Relaxed surfaces of Ti8ON7 (Fm-3m)

Miller indices refer to the conventional cell with roughly a = 8.5 Å. A slab's termination, or an adsorbate's site, needn't be the most stable one. Unless it was free, the lattice is the bulk crystal's, which may come from another functional.

A (100) slab with H added as an adsorbate (HN14O2Ti16), relaxed in RPBE with the first 16 atoms held:
33
Lattice="6.0602 0 0 0 6.0602 0 0 0 21.222" pbc="T T F"
N 0 0 5.953
N 3.03 0 6.04
N 0 3.03 6.04
O 3.03 3.03 6.106
Ti 1.441 1.441 6.228
Ti 4.619 1.441 6.228
Ti 1.441 4.619 6.228
Ti 4.619 4.619 6.228
Ti 0 0 8.148
Ti 3.03 0 8.243
N 1.515 1.515 8.243
N 4.545 1.515 8.243
Ti 0 3.03 8.243
N 1.515 4.545 8.243
N 4.545 4.545 8.243
Ti 3.03 3.03 8.337
O 0 0 10.343
N 3.03 0 10.403
Ti 1.568 1.568 10.374
Ti 4.492 1.568 10.374
N 0 3.03 10.403
N 3.03 3.03 10.395
Ti 1.568 4.492 10.374
Ti 4.492 4.492 10.374
Ti 3.029 0 12.407
Ti 0.001 3.03 12.408
Ti 3.031 3.03 12.406
N 1.5 1.5 12.554
N 4.56 1.5 12.554
N 1.5 4.56 12.554
N 4.56 4.56 12.554
Ti 6.059 0 12.781
H 6.059 0 14.514

A (100) slab with H added as an adsorbate (HN14O2Ti16), relaxed in RPBE with the first 16 atoms held:
33
Lattice="6.0602 0 0 0 6.0602 0 0 0 21.222" pbc="T T F"
N 1.501 1.501 6.145
N 4.56 1.501 6.145
N 1.501 4.56 6.145
N 4.56 4.56 6.145
Ti 0 0 6.29
Ti 3.03 0 6.331
Ti 0 3.03 6.331
Ti 3.03 3.03 6.305
O 0 0 8.337
N 3.03 0 8.337
Ti 1.582 1.582 8.337
Ti 4.479 1.582 8.337
N 0 3.03 8.337
N 3.03 3.03 8.337
Ti 1.582 4.479 8.337
Ti 4.479 4.479 8.337
Ti 3.023 3.037 10.444
N 1.514 1.514 10.49
N 4.548 1.512 10.48
Ti 0.027 3.061 10.469
N 1.516 4.544 10.483
N 4.547 4.547 10.49
Ti 2.999 6.034 10.469
Ti 0.007 6.053 10.63
Ti 1.444 1.45 12.523
Ti 4.61 1.451 12.492
Ti 4.61 4.617 12.523
N 3.041 0.018 12.642
O 3.051 3.009 12.566
N 6.042 3.019 12.642
Ti 1.448 4.613 12.718
N 6.053 0.007 12.793
H 1.617 4.443 14.469

A (100) slab with OH added as an adsorbate (HN14O3Ti16), relaxed in RPBE with the first 16 atoms held:
34
Lattice="6.0602 0 0 0 6.0602 0 0 0 21.222" pbc="T T F"
N 0 0 5.953
N 3.03 0 6.04
N 0 3.03 6.04
O 3.03 3.03 6.106
Ti 1.441 1.441 6.228
Ti 4.619 1.441 6.228
Ti 1.441 4.619 6.228
Ti 4.619 4.619 6.228
Ti 0 0 8.148
Ti 3.03 0 8.243
N 1.515 1.515 8.243
N 4.545 1.515 8.243
Ti 0 3.03 8.243
N 1.515 4.545 8.243
N 4.545 4.545 8.243
Ti 3.03 3.03 8.337
N 3.029 0.001 10.394
O 6.059 0.002 10.367
Ti 1.566 1.568 10.371
Ti 4.495 1.565 10.376
N 3.03 3.03 10.393
N 6.059 3.031 10.394
Ti 1.565 4.495 10.372
Ti 4.492 4.494 10.371
Ti 0.002 3.038 12.387
Ti 3.03 3.03 12.396
Ti 3.023 6.057 12.388
N 1.498 1.506 12.533
N 1.496 4.564 12.545
N 4.554 4.561 12.533
N 4.563 1.497 12.562
Ti 6.049 0.01 12.929
O 0.022 6.039 14.782
H 5.533 0.538 15.349

A (100) slab with OH added as an adsorbate (HN14O3Ti16), relaxed in RPBE with the first 16 atoms held:
34
Lattice="6.0602 0 0 0 6.0602 0 0 0 21.222" pbc="T T F"
N 1.501 1.501 6.145
N 4.56 1.501 6.145
N 1.501 4.56 6.145
N 4.56 4.56 6.145
Ti 0 0 6.29
Ti 3.03 0 6.331
Ti 0 3.03 6.331
Ti 3.03 3.03 6.305
O 0 0 8.337
N 3.03 0 8.337
Ti 1.582 1.582 8.337
Ti 4.479 1.582 8.337
N 0 3.03 8.337
N 3.03 3.03 8.337
Ti 1.582 4.479 8.337
Ti 4.479 4.479 8.337
Ti 3.023 3.037 10.439
N 1.515 1.511 10.48
N 4.55 1.51 10.475
Ti 0.025 3.055 10.462
N 1.518 4.542 10.515
N 4.549 4.545 10.481
Ti 3.005 6.035 10.462
Ti 0.011 6.049 10.638
Ti 4.611 1.448 12.484
Ti 1.449 1.451 12.505
Ti 4.608 4.611 12.504
N 3.042 0.024 12.625
O 3.056 3.004 12.565
N 6.034 3.017 12.624
N 6.056 0.004 12.805
Ti 1.446 4.613 12.831
O 1.686 4.369 14.7
H 1.19 4.868 15.365
